Relaxed structures from a DFT study of interstitial H in amorphous In2O3

They can include metastable forms and reference structures, such as a clean host or a free molecule. Learned potentials proposed many of the starting structures, and made any amorphous part.

A periodic cell (HIn72O108, charge +1), relaxed in r2SCAN:
181
Lattice="13.5484 0 0 0 13.5484 0 0 0 13.5484" pbc="T T T"
In 9.655 6.311 0.046
In 0.479 2.534 0.092
O 5.303 4.734 0.117
In 3.918 11.311 0.348
In 12.859 6.599 0.607
In 11.274 3.659 0.726
O 0.796 11.335 0.716
O 0.989 0.668 0.934
O 11.16 10.666 0.922
O 12.956 8.662 1.006
O 2.828 9.54 1.142
O 3.126 6.347 1.183
O 9.841 8.162 1.168
In 12.538 12.31 1.245
In 4.378 8.09 1.343
O 5.766 11.083 1.347
In 6.787 5.625 1.402
In 9.175 10.32 1.376
O 4.479 2.251 1.507
O 11.186 5.644 1.493
In 9.334 0.743 1.591
In 2.926 0.695 1.673
In 3.794 4.402 1.697
O 8.276 12.487 1.683
O 13.041 3.057 1.945
O 6.321 7.592 1.943
O 0.626 5.975 2.017
O 8.662 5.24 2.123
O 10.286 2.599 2.204
O 3.16 12.204 2.23
O 11.25 0.024 2.316
O 7.751 1.955 2.475
In 1.707 10.765 2.657
O 5.55 4.649 2.894
In 12.28 9.387 2.871
O 2.294 3.828 3.01
In 10.026 6.703 3.01
In 5.848 1.886 3.128
In 1.787 7.223 3.095
O 13.243 11.413 3.07
In 6.776 11.859 3.069
O 8.223 10.147 3.181
In 0.31 4.435 3.346
In 11.958 1.768 3.355
O 3.652 7.954 3.401
O 5.486 13.422 3.436
In 8.848 3.493 3.478
O 0.78 9.011 3.596
In 6.968 8.524 3.668
O 2.77 0.926 3.781
O 11.781 7.508 3.751
O 11.023 10.431 4.154
O 5.725 10.403 4.28
In 3.71 12.659 4.287
O 8.616 7.419 4.355
O 12.661 3.36 4.598
O 10.185 5.028 4.602
O 2.765 10.751 4.627
In 2.981 2.846 4.666
O 12.794 0.531 4.827
O 0.858 6.154 4.801
In 12.213 12.1 4.783
O 5.019 2.493 4.887
O 7.46 4.016 4.949
In 5.754 5.32 4.949
O 9.999 2.101 4.958
O 7.843 12.428 4.998
H 9.434 5.409 5.084
O 5.875 7.451 5.125
In 4.268 9.035 5.086
In 9.245 10.789 5.05
O 3.789 4.817 5.544
In 12.365 6.924 5.639
In 1.084 9.63 5.633
In 9.149 0.438 5.914
In 11.213 3.656 6.028
O 0.203 11.429 6.016
O 10.466 12.322 6.069
O 1.631 2.647 6.204
In 2.434 6.17 6.237
O 7.901 9.699 6.187
In 6.169 11.369 6.157
O 4.669 12.992 6.241
O 2.586 8.266 6.306
In 8.231 7.54 6.406
In 0.051 1.252 6.564
In 5.496 1.569 6.63
O 13.002 8.645 6.553
O 7.524 1.361 6.912
O 4.943 9.81 6.935
In 7.788 3.723 6.994
O 12.203 5.375 7.017
O 7.156 5.792 7.008
O 10.331 7.429 6.965
O 12.337 2.65 7.556
O 9.743 3.954 7.586
O 5.919 3.405 7.742
O 1.515 0.268 7.86
In 2.64 3.089 7.946
O 1.748 5.135 7.876
O 7.047 11.978 7.946
In 11.5 9.035 8.019
In 0.519 11.845 8.007
In 3.452 13.052 7.975
O 12.614 13.403 8.04
O 9.695 0.543 8.13
O 4.05 1.546 8.101
In 3.527 8.9 8.237
O 2.456 11.017 8.2
O 4.234 6.836 8.34
In 7.825 10.094 8.326
O 9.903 10.438 8.343
In 10.868 12.325 8.347
In 10.584 5.949 8.515
O 7.816 7.997 8.452
In 13.4 4.402 8.573
In 7.713 0.185 8.842
In 6.243 6.428 8.807
O 12.564 10.665 8.876
In 10.62 2.408 9.009
O 1.092 2.804 9.389
O 11.887 7.505 9.38
O 1.849 8.046 9.443
O 3.527 3.95 9.649
O 11.544 4.362 9.644
In 2.687 6.074 9.632
In 5.454 3.026 9.738
In 0.308 0.876 9.753
O 4.271 9.7 9.988
O 3.732 12.9 10.004
O 6.351 1.162 10.08
O 9.194 6.045 10.128
O 11.924 1.41 10.273
O 8.945 2.612 10.265
In 2.797 11.087 10.328
O 6.376 4.845 10.379
O 0.431 5.602 10.376
O 7.566 9.957 10.415
O 0.837 12.369 10.376
In 0.086 7.747 10.522
In 8.525 7.963 10.564
O 10.83 12.273 10.616
O 6.411 7.523 10.673
O 8.14 12.902 10.747
In 12.638 11.322 10.919
In 2.524 2.939 11.237
In 9.141 11.14 11.224
In 8.384 4.442 11.31
O 10.025 9.202 11.424
In 5.706 9.476 11.417
In 4.902 0.046 11.502
In 12.057 5.073 11.495
O 4.458 2.209 11.604
O 3.46 5.874 11.55
In 8.051 1.254 11.691
O 1.211 1.365 11.717
O 13.068 9.511 11.767
In 11.288 0.591 12.022
In 5.503 6.208 12.05
O 5.343 11.464 12.179
O 2.365 10.901 12.295
O 11.498 6.953 12.508
O 7.502 3.048 12.624
O 10.229 4.507 12.557
O 0.918 7.445 12.617
O 12.697 12.704 12.664
In 1.36 12.953 12.717
O 7.706 6.066 12.898
O 5.033 8.155 12.914
O 6.375 0.534 12.984
In 1.997 5.731 13.011
O 9.512 0.569 13.067
O 12.065 2.207 13.052
O 13.333 4.735 13.114
In 11.331 9.031 13.055
O 8.312 10.679 13.086
O 3.446 13.344 13.234
In 5.633 2.617 13.3
O 2.32 3.638 13.274
In 1.124 9.455 13.305
In 6.935 12.135 13.508

A periodic cell (HIn72O108, charge +1), relaxed in HSE06:
181
Lattice="13.5484 0 0 0 13.5484 0 0 0 13.5484" pbc="T T T"
In 9.679 6.341 0.025
In 0.497 2.611 0.106
O 5.315 4.75 0.113
In 3.887 11.328 0.347
In 12.864 6.624 0.63
O 11.051 10.716 0.737
O 0.763 11.358 0.716
In 11.224 3.655 0.756
O 1.04 0.764 0.904
O 12.906 8.693 1.034
O 2.811 9.558 1.123
O 3.088 6.339 1.168
O 9.826 8.143 1.19
In 12.459 12.223 1.225
In 4.35 8.082 1.329
In 9.137 10.258 1.33
In 6.799 5.655 1.399
O 5.721 11.105 1.355
O 4.506 2.257 1.5
O 11.172 5.647 1.481
In 9.316 0.722 1.597
In 2.941 0.708 1.664
In 3.802 4.42 1.689
O 8.244 12.49 1.669
O 13.005 3.064 1.936
O 6.295 7.605 1.95
O 0.556 6.015 2.104
O 10.264 2.579 2.216
O 8.639 5.214 2.172
O 3.11 12.217 2.223
O 11.258 0.038 2.257
O 7.747 1.919 2.526
In 1.682 10.764 2.651
O 5.532 4.715 2.869
O 2.296 3.837 3.004
In 10.009 6.664 3.026
In 12.299 9.312 2.958
In 5.833 1.795 3.114
In 1.785 7.203 3.139
O 13.204 11.366 3.056
In 6.778 11.813 3.07
O 8.225 10.125 3.153
In 11.944 1.751 3.354
In 0.306 4.414 3.351
O 3.626 7.972 3.379
O 5.476 13.358 3.431
In 8.821 3.468 3.505
O 0.788 8.998 3.62
In 6.974 8.499 3.681
O 2.814 0.937 3.761
O 11.748 7.462 3.81
O 11.016 10.418 4.143
O 5.753 10.356 4.295
In 3.692 12.651 4.278
O 8.616 7.407 4.378
O 12.638 3.351 4.585
O 10.162 4.992 4.62
O 2.758 10.749 4.604
In 2.996 2.85 4.655
O 12.795 0.512 4.813
O 0.868 6.137 4.838
In 12.222 12.076 4.794
O 5.03 2.466 4.856
In 5.74 5.327 4.901
O 9.984 2.084 4.971
O 7.448 4.05 4.973
In 9.241 10.786 5.034
O 7.833 12.398 4.993
H 9.406 5.369 5.089
O 5.841 7.428 5.097
In 4.27 9.015 5.079
O 3.795 4.817 5.528
In 1.107 9.617 5.644
In 12.385 6.9 5.681
In 9.139 0.42 5.924
In 11.207 3.641 6.037
O 0.209 11.402 6.016
O 10.461 12.324 6.035
O 1.645 2.623 6.183
In 2.444 6.151 6.25
O 7.936 9.681 6.191
In 6.158 11.348 6.165
O 4.659 12.967 6.23
O 2.596 8.246 6.307
In 8.297 7.54 6.437
O 13.011 8.639 6.542
In 0.043 1.248 6.551
In 5.511 1.584 6.616
O 7.516 1.328 6.911
O 4.91 9.805 6.923
In 7.794 3.761 7.004
O 12.208 5.353 7.041
O 10.365 7.412 7.014
O 7.214 5.822 7.061
O 12.333 2.638 7.549
O 9.748 3.931 7.598
O 1.507 0.265 7.847
O 5.949 3.391 7.752
In 2.621 3.057 7.945
O 1.765 5.112 7.88
O 7.066 11.96 7.932
O 4.042 1.542 8.037
In 11.544 9.037 8.032
In 0.52 11.843 8.003
In 3.444 13.059 7.955
O 12.613 13.384 8.008
O 9.684 0.523 8.137
O 2.455 11.034 8.22
In 3.531 8.898 8.254
In 7.889 10.109 8.321
O 9.952 10.437 8.294
O 4.262 6.846 8.367
In 10.874 12.33 8.369
O 7.836 8.026 8.466
In 13.406 4.396 8.591
In 10.616 5.95 8.565
In 7.703 0.166 8.843
In 6.266 6.453 8.82
O 12.591 10.666 8.887
In 10.617 2.401 9.012
O 1.077 2.791 9.368
O 11.923 7.517 9.39
O 1.848 8.002 9.419
O 3.522 3.909 9.649
In 2.709 6.057 9.617
In 0.307 0.87 9.738
In 5.472 3.044 9.741
O 11.566 4.354 9.677
O 4.231 9.693 10.02
O 3.776 12.91 9.977
O 6.364 1.179 10.067
O 9.195 6.056 10.139
O 11.909 1.346 10.24
O 8.982 2.628 10.297
In 2.81 11.132 10.338
O 6.383 4.86 10.381
O 0.438 5.588 10.39
O 7.564 9.98 10.4
O 0.827 12.386 10.359
In 0.112 7.732 10.535
In 8.518 7.974 10.558
O 10.817 12.225 10.622
O 6.424 7.535 10.688
O 8.154 12.92 10.753
In 12.644 11.351 10.922
In 2.54 2.909 11.236
In 8.396 4.45 11.319
In 9.122 11.144 11.262
In 5.705 9.489 11.411
In 4.913 0.054 11.497
In 12.098 5.009 11.546
O 3.473 5.893 11.531
O 9.973 9.187 11.458
O 4.476 2.205 11.6
In 8.067 1.261 11.688
O 1.217 1.364 11.683
O 13.064 9.536 11.761
In 11.338 0.68 12.059
In 5.506 6.222 12.051
O 5.315 11.465 12.182
O 2.329 10.952 12.291
O 11.525 6.951 12.519
O 7.491 3.05 12.6
O 10.237 4.529 12.574
O 0.931 7.494 12.625
O 12.7 12.765 12.672
In 1.349 13 12.742
O 12.117 2.408 12.92
O 7.729 6.066 12.922
O 5.043 8.158 12.916
O 6.385 0.536 12.969
In 2 5.753 12.967
In 11.345 9.028 13.02
O 9.564 0.682 13.076
O 13.437 4.827 13.132
O 8.23 10.674 13.083
O 2.339 3.652 13.238
O 3.45 13.353 13.234
In 5.635 2.635 13.287
In 1.108 9.493 13.298
In 6.886 12.139 13.528

A periodic cell (HIn72O108, charge -1), relaxed in r2SCAN:
181
Lattice="13.5484 0 0 0 13.5484 0 0 0 13.5484" pbc="T T T"
O 5.267 4.706 0.099
In 0.51 2.643 0.204
In 9.627 6.375 0.212
In 3.875 11.315 0.327
O 11.007 10.892 0.462
In 12.877 6.683 0.676
In 11.258 3.699 0.816
O 0.799 11.413 0.751
O 1.105 0.799 0.953
O 9.857 8.322 1.036
O 12.864 8.775 0.998
O 2.783 9.547 1.077
O 3.103 6.352 1.219
In 12.456 12.211 1.187
In 4.371 8.115 1.27
O 5.708 11.069 1.328
In 6.809 5.437 1.367
O 4.459 2.29 1.52
In 9.238 10.4 1.461
In 9.333 0.735 1.611
O 11.207 5.706 1.593
In 3.025 0.663 1.745
In 3.745 4.379 1.679
O 8.265 12.483 1.697
O 6.274 7.402 1.815
O 13.007 3.109 2.036
O 8.686 5.227 2.144
O 10.32 2.55 2.24
O 0.564 6.057 2.158
O 3.15 12.152 2.24
O 11.27 13.544 2.272
O 7.768 1.996 2.442
In 1.682 10.741 2.687
O 5.54 4.525 2.908
In 12.254 9.305 2.932
O 2.246 3.854 3.038
O 13.16 11.28 3.041
In 6.667 11.953 3.032
In 1.927 7.194 3.126
O 7.922 10.109 3.115
O 5.41 0.044 3.221
In 5.887 2.086 3.187
O 3.722 8.153 3.322
In 11.975 1.692 3.394
In 10.177 6.362 3.373
In 0.247 4.46 3.495
In 7.05 8.265 3.475
In 8.893 3.411 3.585
O 0.79 8.938 3.593
O 10.664 10.62 3.55
O 2.681 0.835 3.831
O 11.629 7.699 4.011
H 12.369 5.392 4.325
O 8.691 7.43 4.344
In 3.791 12.616 4.291
O 5.351 10.937 4.371
In 2.903 2.774 4.65
O 10.062 4.758 4.684
O 2.625 10.787 4.675
In 12.082 12.037 4.673
O 12.852 0.364 4.76
O 12.866 3.021 4.807
O 4.891 2.388 4.932
O 7.281 3.719 4.931
O 1.208 6.201 4.899
In 9.12 10.735 4.904
O 10.06 1.943 4.97
In 5.793 5.276 4.985
O 5.867 7.468 5
O 7.792 12.446 4.958
In 4.327 9.163 5.053
In 12.703 6.767 5.588
In 1.077 9.577 5.635
O 3.888 4.769 5.652
In 9.135 0.357 5.937
In 11.259 3.69 6.013
O 13.467 11.22 6.007
O 10.401 12.163 5.988
O 7.869 9.672 6.136
In 6.159 11.495 6.224
O 1.663 2.675 6.256
O 2.698 8.35 6.304
O 4.67 13.099 6.302
In -0.001 1.343 6.431
In 2.708 6.245 6.395
In 8.294 7.5 6.38
O 13.118 8.474 6.629
In 5.509 1.636 6.692
In 7.857 3.714 6.941
O 7.116 5.767 6.879
O 5.037 9.823 6.947
O 7.532 1.329 6.954
O 12.242 5.359 7.103
O 10.281 7.42 7.104
O 12.336 2.652 7.605
O 9.77 3.905 7.635
O 1.459 0.28 7.754
O 6.009 3.44 7.802
O 1.763 5.188 7.918
In 0.466 11.852 7.898
In 2.68 3.186 7.952
In 11.546 8.96 8.008
O 7.136 11.98 7.967
In 3.397 13.145 7.972
O 12.56 13.396 7.956
O 9.712 0.474 8.127
O 2.435 11.054 8.13
O 4.062 1.627 8.188
In 3.544 8.971 8.216
O 4.204 6.828 8.262
In 7.847 10.05 8.268
O 9.917 10.36 8.302
In 10.873 12.238 8.333
O 7.731 7.946 8.401
In 13.419 4.407 8.638
In 10.621 5.915 8.553
In 6.229 6.369 8.757
In 7.75 0.183 8.893
O 12.557 10.639 8.853
In 10.638 2.382 9.011
O 1.127 2.81 9.386
O 11.931 7.468 9.426
O 1.864 8.081 9.461
In 0.308 0.872 9.661
O 3.544 4.007 9.705
O 11.576 4.353 9.739
In 2.683 6.111 9.678
In 5.458 3.025 9.769
O 4.215 9.755 9.985
O 3.712 12.922 9.989
O 6.37 1.163 10.105
O 9.169 6.016 10.115
O 0.806 12.362 10.221
O 11.944 1.377 10.262
O 9.007 2.594 10.338
In 2.709 11.135 10.282
O 6.386 4.853 10.383
O 7.551 9.962 10.361
O 0.5 5.602 10.463
In 8.49 7.941 10.505
O 6.371 7.522 10.623
In 0.103 7.761 10.557
O 10.807 12.249 10.606
O 8.121 12.888 10.814
In 12.638 11.36 10.897
In 2.506 2.913 11.228
O 9.993 9.163 11.309
In 9.133 11.114 11.269
In 8.414 4.448 11.363
In 5.702 9.503 11.359
In 4.914 0.027 11.489
O 4.445 2.186 11.601
In 12.061 5.073 11.593
O 3.485 5.985 11.584
In 8.07 1.25 11.736
O 1.213 1.339 11.659
O 13.05 9.543 11.748
In 11.359 0.68 12.066
In 5.541 6.226 12.06
O 5.318 11.468 12.154
O 2.291 10.995 12.266
O 7.467 3.05 12.638
O 11.515 6.947 12.567
O 12.771 12.781 12.625
O 10.215 4.562 12.674
O 0.915 7.51 12.664
In 1.383 13.051 12.776
O 7.712 6.032 12.905
O 5.053 8.2 12.874
O 6.384 0.514 12.996
O 12.129 2.367 13.021
In 1.979 5.769 12.987
In 11.242 9.04 12.986
O 9.579 0.658 13.092
O 8.269 10.632 13.113
O 13.397 4.823 13.197
In 5.602 2.57 13.309
O 2.346 3.679 13.261
In 1.059 9.538 13.302
O 3.489 13.361 13.255
In 6.913 12.091 13.498

A periodic cell (HIn72O108, charge -1), relaxed in HSE06:
181
Lattice="13.5484 0 0 0 13.5484 0 0 0 13.5484" pbc="T T T"
O 5.277 4.724 0.107
In 9.637 6.365 0.193
In 0.531 2.746 0.297
In 3.865 11.324 0.326
O 10.978 10.84 0.519
In 12.887 6.688 0.703
O 0.77 11.427 0.743
In 11.219 3.699 0.847
O 1.141 0.877 0.916
O 9.808 8.311 0.968
O 12.856 8.77 1.014
O 2.78 9.564 1.062
O 3.091 6.339 1.206
In 12.416 12.174 1.199
In 4.351 8.105 1.269
O 5.702 11.098 1.326
In 6.813 5.48 1.372
In 9.151 10.347 1.36
O 4.479 2.3 1.507
In 9.323 0.726 1.599
O 11.198 5.706 1.584
In 3.03 0.67 1.726
In 3.775 4.403 1.709
O 8.255 12.481 1.667
O 6.269 7.436 1.833
O 12.966 3.127 2.068
O 8.679 5.217 2.148
O 11.272 0.029 2.217
O 10.294 2.542 2.242
O 0.544 6.064 2.209
O 3.123 12.162 2.225
O 7.769 1.966 2.485
In 1.669 10.749 2.678
O 5.551 4.57 2.899
O 2.247 3.838 3.028
In 12.261 9.297 2.96
O 13.164 11.286 3.042
In 6.698 11.922 3.036
O 7.984 10.093 3.099
In 5.875 2.017 3.158
In 1.905 7.197 3.155
O 5.43 13.544 3.222
O 3.692 8.147 3.309
In 11.92 1.683 3.432
In 10.171 6.329 3.379
In 0.247 4.449 3.524
In 7.079 8.267 3.492
In 8.874 3.397 3.603
O 0.789 8.948 3.601
O 10.768 10.585 3.745
O 2.74 0.842 3.804
O 11.643 7.646 3.974
In 3.802 12.594 4.263
H 12.375 5.362 4.377
O 8.678 7.371 4.364
O 5.379 10.903 4.364
In 2.927 2.769 4.639
O 2.643 10.774 4.643
O 10.089 4.72 4.664
In 12.119 12.004 4.737
O 12.82 0.356 4.778
O 12.851 3.006 4.817
O 4.918 2.394 4.902
O 1.21 6.204 4.922
In 9.14 10.748 4.943
O 10.052 1.921 4.959
O 7.3 3.777 4.959
In 5.799 5.299 4.964
O 5.849 7.477 4.965
In 4.323 9.149 5.041
O 7.8 12.42 4.958
O 3.899 4.802 5.607
In 12.706 6.762 5.591
In 1.096 9.57 5.632
In 9.134 0.356 5.951
In 11.265 3.701 6.032
O 0.003 11.239 6.019
O 10.402 12.195 6.025
O 7.893 9.646 6.13
O 1.681 2.643 6.232
In 6.138 11.485 6.223
O 2.697 8.338 6.306
O 4.657 13.082 6.282
In 13.537 1.341 6.434
In 2.714 6.231 6.406
In 8.321 7.493 6.403
O 13.087 8.496 6.579
In 5.515 1.644 6.67
O 7.514 1.292 6.941
O 7.108 5.795 6.904
O 5.009 9.819 6.932
In 7.853 3.757 6.959
O 12.246 5.363 7.127
O 10.28 7.408 7.148
O 12.322 2.647 7.606
O 9.767 3.901 7.638
O 1.452 0.282 7.761
O 6.027 3.415 7.802
O 1.776 5.157 7.914
In 0.472 11.844 7.927
O 7.136 11.961 7.949
In 2.636 3.137 7.966
In 11.557 8.959 8.007
In 3.389 13.146 7.951
O 12.563 13.385 7.966
O 9.694 0.479 8.145
O 4.052 1.621 8.13
O 2.444 11.063 8.147
In 3.533 8.973 8.222
O 4.204 6.83 8.273
In 7.871 10.05 8.253
O 9.928 10.354 8.271
In 10.866 12.244 8.337
O 7.727 7.959 8.41
In 10.644 5.926 8.599
In 13.415 4.413 8.657
In 6.223 6.4 8.767
O 12.555 10.63 8.839
In 7.726 0.169 8.878
In 10.631 2.379 9.018
O 1.087 2.801 9.381
O 11.955 7.486 9.428
O 1.851 8.039 9.437
In 0.286 0.85 9.647
O 3.518 3.958 9.708
In 2.685 6.09 9.667
In 5.454 3.038 9.76
O 11.588 4.36 9.77
O 4.176 9.732 10.01
O 3.761 12.913 9.956
O 6.371 1.182 10.086
O 9.167 6.03 10.128
O 0.785 12.327 10.19
O 11.925 1.353 10.268
O 7.534 9.97 10.339
In 2.723 11.166 10.291
O 9.023 2.625 10.351
O 6.374 4.868 10.367
O 0.502 5.594 10.468
In 8.48 7.951 10.5
O 6.377 7.533 10.637
In 0.116 7.749 10.569
O 10.791 12.186 10.571
O 8.129 12.913 10.8
In 12.623 11.359 10.886
In 2.49 2.863 11.225
In 9.109 11.116 11.236
O 9.952 9.157 11.34
In 8.413 4.458 11.36
In 5.688 9.507 11.355
In 4.909 0.041 11.48
O 1.254 1.249 11.568
O 4.444 2.182 11.594
In 12.093 5.026 11.641
O 3.499 5.997 11.56
In 8.082 1.263 11.714
O 13.032 9.554 11.757
In 11.421 0.779 12.126
In 5.543 6.235 12.06
O 5.295 11.469 12.152
O 2.268 11.025 12.264
O 7.447 3.052 12.599
O 11.542 6.929 12.579
O 12.738 12.799 12.641
O 10.221 4.558 12.686
O 0.942 7.54 12.655
In 1.364 13.066 12.798
O 7.717 6.023 12.912
O 5.065 8.2 12.886
O 6.385 0.528 12.969
O 12.198 2.507 12.982
In 2.002 5.787 12.959
In 11.245 9.019 12.978
O 9.615 0.758 13.086
O 8.217 10.673 13.063
O 2.342 3.681 13.211
O 13.469 4.887 13.22
In 5.593 2.598 13.282
In 1.05 9.557 13.295
O 3.487 13.36 13.26
In 6.873 12.12 13.495

A periodic cell (HIn72O108, charge +1), relaxed in r2SCAN:
181
Lattice="13.5484 0 0 0 13.5484 0 0 0 13.5484" pbc="T T T"
In 0.498 2.59 0.103
O 5.309 4.753 0.138
In 9.649 6.335 0.088
In 3.885 11.33 0.344
In 12.857 6.644 0.634
O 11.007 10.808 0.594
In 11.274 3.675 0.727
O 0.789 11.372 0.713
O 1.023 0.743 0.936
O 9.86 8.229 1.029
O 12.896 8.725 1.03
O 2.809 9.556 1.145
O 3.091 6.367 1.197
In 12.466 12.206 1.205
In 4.373 8.111 1.343
In 9.131 10.266 1.285
O 5.728 11.088 1.334
In 6.795 5.644 1.425
O 4.514 2.275 1.512
O 11.181 5.658 1.504
In 9.359 0.668 1.587
O 8.253 12.458 1.624
In 2.945 0.725 1.669
In 3.799 4.427 1.693
O 6.32 7.612 1.947
O 13.029 3.069 1.953
O 10.338 2.495 2.126
O 8.664 5.165 2.097
O 0.559 5.996 2.096
O 3.117 12.226 2.236
O 11.261 13.498 2.333
O 7.796 1.888 2.58
In 1.685 10.756 2.659
O 5.527 4.734 2.931
O 2.314 3.873 3.031
In 12.305 9.268 2.973
O 13.201 11.321 3.038
In 6.787 11.823 3.041
In 5.85 1.815 3.113
In 1.821 7.181 3.12
O 8.237 10.135 3.142
In 10.051 6.441 3.205
In 12.002 1.713 3.346
In 0.306 4.414 3.391
O 3.669 7.956 3.407
O 5.496 13.376 3.434
In 8.986 3.393 3.453
O 0.809 8.971 3.63
In 6.979 8.526 3.681
O 2.888 0.981 3.777
O 11.764 7.425 3.824
O 11.02 10.381 4.145
O 8.568 7.345 4.349
O 5.731 10.398 4.271
In 3.706 12.653 4.276
O 10.162 4.823 4.542
O 2.765 10.755 4.621
In 3.053 2.891 4.672
O 12.77 3.237 4.664
O 12.89 0.466 4.77
O 0.874 6.143 4.848
In 12.21 12.073 4.753
O 10.056 2.004 4.917
O 5.143 2.584 4.878
O 7.564 4.217 4.97
H 8.221 4.947 5.011
In 5.659 5.406 4.958
In 9.247 10.775 5.031
O 7.842 12.414 4.978
O 5.851 7.488 5.146
In 4.267 9.056 5.091
O 3.769 4.825 5.604
In 12.409 6.911 5.704
In 1.1 9.63 5.654
In 9.144 0.412 5.905
In 11.201 3.685 5.973
O 0.198 11.417 5.997
O 10.471 12.306 6.035
In 6.171 11.386 6.137
O 1.688 2.646 6.189
O 7.908 9.669 6.152
O 4.671 13.012 6.228
In 2.423 6.195 6.296
O 2.603 8.283 6.323
In 8.296 7.511 6.409
In 0.047 1.299 6.506
In 5.496 1.568 6.622
O 13.025 8.65 6.58
O 7.54 1.426 6.878
O 4.943 9.846 6.941
O 12.208 5.359 7.046
O 7.143 5.789 7.009
O 10.364 7.432 6.991
In 7.785 3.728 7.138
O 12.323 2.663 7.532
O 9.752 3.942 7.598
O 5.886 3.419 7.742
O 1.507 0.285 7.827
In 2.648 3.098 7.947
O 1.738 5.138 7.907
O 7.082 12.003 7.904
In 11.51 9.043 8.041
In 0.507 11.865 7.983
In 3.438 13.063 7.96
O 12.603 13.42 7.987
O 9.681 0.53 8.115
O 4.055 1.549 8.09
O 2.449 11.029 8.188
O 4.223 6.848 8.331
In 3.528 8.925 8.251
In 7.832 10.099 8.287
O 9.904 10.44 8.289
In 10.875 12.323 8.338
O 7.811 7.998 8.43
In 10.607 5.945 8.538
In 13.397 4.389 8.593
In 6.234 6.457 8.806
In 7.718 0.19 8.851
O 12.552 10.693 8.871
In 10.629 2.404 8.988
O 1.096 2.803 9.38
O 11.911 7.501 9.383
O 1.842 8.047 9.447
In 2.688 6.085 9.65
In 0.316 0.874 9.719
O 3.524 3.962 9.656
O 11.555 4.356 9.675
In 5.449 3.046 9.752
O 4.249 9.714 10.01
O 3.724 12.924 9.991
O 6.35 1.18 10.064
O 9.173 6.049 10.101
O 11.926 1.386 10.235
O 8.944 2.623 10.247
In 2.78 11.117 10.327
O 0.828 12.374 10.334
O 6.38 4.864 10.37
O 0.454 5.594 10.413
O 7.551 9.986 10.363
In 0.087 7.744 10.549
In 8.518 7.979 10.536
O 10.812 12.281 10.61
O 6.409 7.547 10.67
O 8.115 12.912 10.766
In 12.628 11.35 10.922
In 2.519 2.942 11.234
In 9.127 11.146 11.232
In 8.395 4.463 11.316
O 10.022 9.21 11.337
In 5.72 9.509 11.417
In 4.899 0.063 11.49
In 12.084 5.043 11.535
O 4.459 2.222 11.598
O 3.478 5.901 11.562
In 8.063 1.268 11.693
O 1.214 1.372 11.697
O 13.068 9.531 11.755
In 11.322 0.644 12.022
In 5.522 6.237 12.066
O 5.3 11.491 12.161
O 2.343 10.942 12.297
O 11.533 6.945 12.5
O 7.502 3.063 12.613
O 10.222 4.538 12.574
O 12.724 12.759 12.648
O 0.918 7.482 12.652
In 1.356 12.999 12.739
O 12.109 2.341 12.94
O 7.699 6.075 12.906
O 5.037 8.183 12.918
O 6.375 0.555 12.979
In 1.99 5.748 12.998
In 11.299 9.026 12.998
O 8.175 10.609 13.023
O 9.547 0.615 13.058
O 13.397 4.791 13.15
O 3.454 13.372 13.242
In 5.632 2.642 13.286
O 2.356 3.653 13.276
In 1.1 9.492 13.306
In 6.893 12.137 13.481
